Relaxed point defects in LiMg2Hf9N12 (P-3m1)

Each is one defect in a periodic cell, named by the atoms that it adds and removes. Nearby atoms may have rearranged, and its site needn't be the most stable one. Unless it was free, the lattice is the bulk crystal's, which may come from another functional.

One interstitial H atom (HHf27Li3Mg6N36), relaxed in r2SCAN with the lattice free:
73
Lattice="0 0.0103 7.7586 9.511 5.4896 0.0073 0 10.9792 0.0146" pbc="T T T"
Hf 1.67 2.824 0.045
Hf 0.002 5.499 0.017
Li 3.187 5.51 0.01
Hf 1.598 8.215 0.012
Li 6.327 10.999 0.017
Hf 7.916 13.704 0.019
Hf 7.844 8.314 0.052
Li 0.002 10.643 0.108
N 1.596 0.94 1.293
N 3.178 3.647 1.326
N 0.002 3.667 1.291
N 6.346 3.667 1.291
N 1.564 6.424 1.33
N 4.784 6.424 1.324
N 7.918 6.43 1.3
N 0.002 9.105 1.331
N 6.336 9.136 1.333
N 3.168 9.157 1.299
N 4.731 11.914 1.332
N 7.95 11.913 1.337
Hf 0.002 1.822 2.547
Mg 3.181 1.839 2.601
Hf 1.592 4.603 2.583
Hf 4.746 4.591 2.566
Mg 0.002 7.328 2.615
Hf 3.174 7.314 2.573
Mg 6.333 7.329 2.608
Hf 1.576 10.066 2.573
Hf 4.768 10.081 2.573
Hf 7.922 10.093 2.59
Hf 6.34 12.803 2.581
Hf 7.939 15.556 2.58
N 0.002 0.012 3.873
N 1.58 2.747 3.894
N 4.758 2.757 3.881
N 0.002 5.501 3.894
N 3.173 5.5 3.888
N 6.343 5.499 3.88
N 1.587 8.245 3.89
N 4.756 8.246 3.888
N 7.935 8.236 3.902
N 3.171 10.988 3.887
N 6.342 10.989 3.896
N 7.927 13.735 3.898
Hf 7.881 6.382 5.147
Mg 0.002 3.691 5.162
Hf 3.184 3.685 5.199
Hf 1.6 6.409 5.204
Hf 4.733 6.411 5.211
Hf 0.002 9.171 5.204
Mg 3.171 9.154 5.168
Hf 6.33 9.174 5.207
Hf 1.633 11.872 5.155
Hf 4.781 11.9 5.218
Hf 7.914 11.898 5.212
Mg 6.343 14.644 5.176
N 0.002 1.901 6.412
N 1.564 4.569 6.449
N 4.788 4.575 6.445
N 3.171 1.848 6.47
N 7.919 4.585 6.452
N 0.002 7.331 6.478
N 6.343 7.337 6.477
N 3.164 7.357 6.453
N 1.595 10.075 6.459
N 4.726 10.064 6.452
N 7.95 10.059 6.457
N 6.35 12.846 6.46
H 0.002 1.292 7.228
Hf 6.345 5.509 7.762
Hf 4.738 8.247 7.762
Hf 3.169 10.998 7.769
Hf 4.776 13.737 7.769
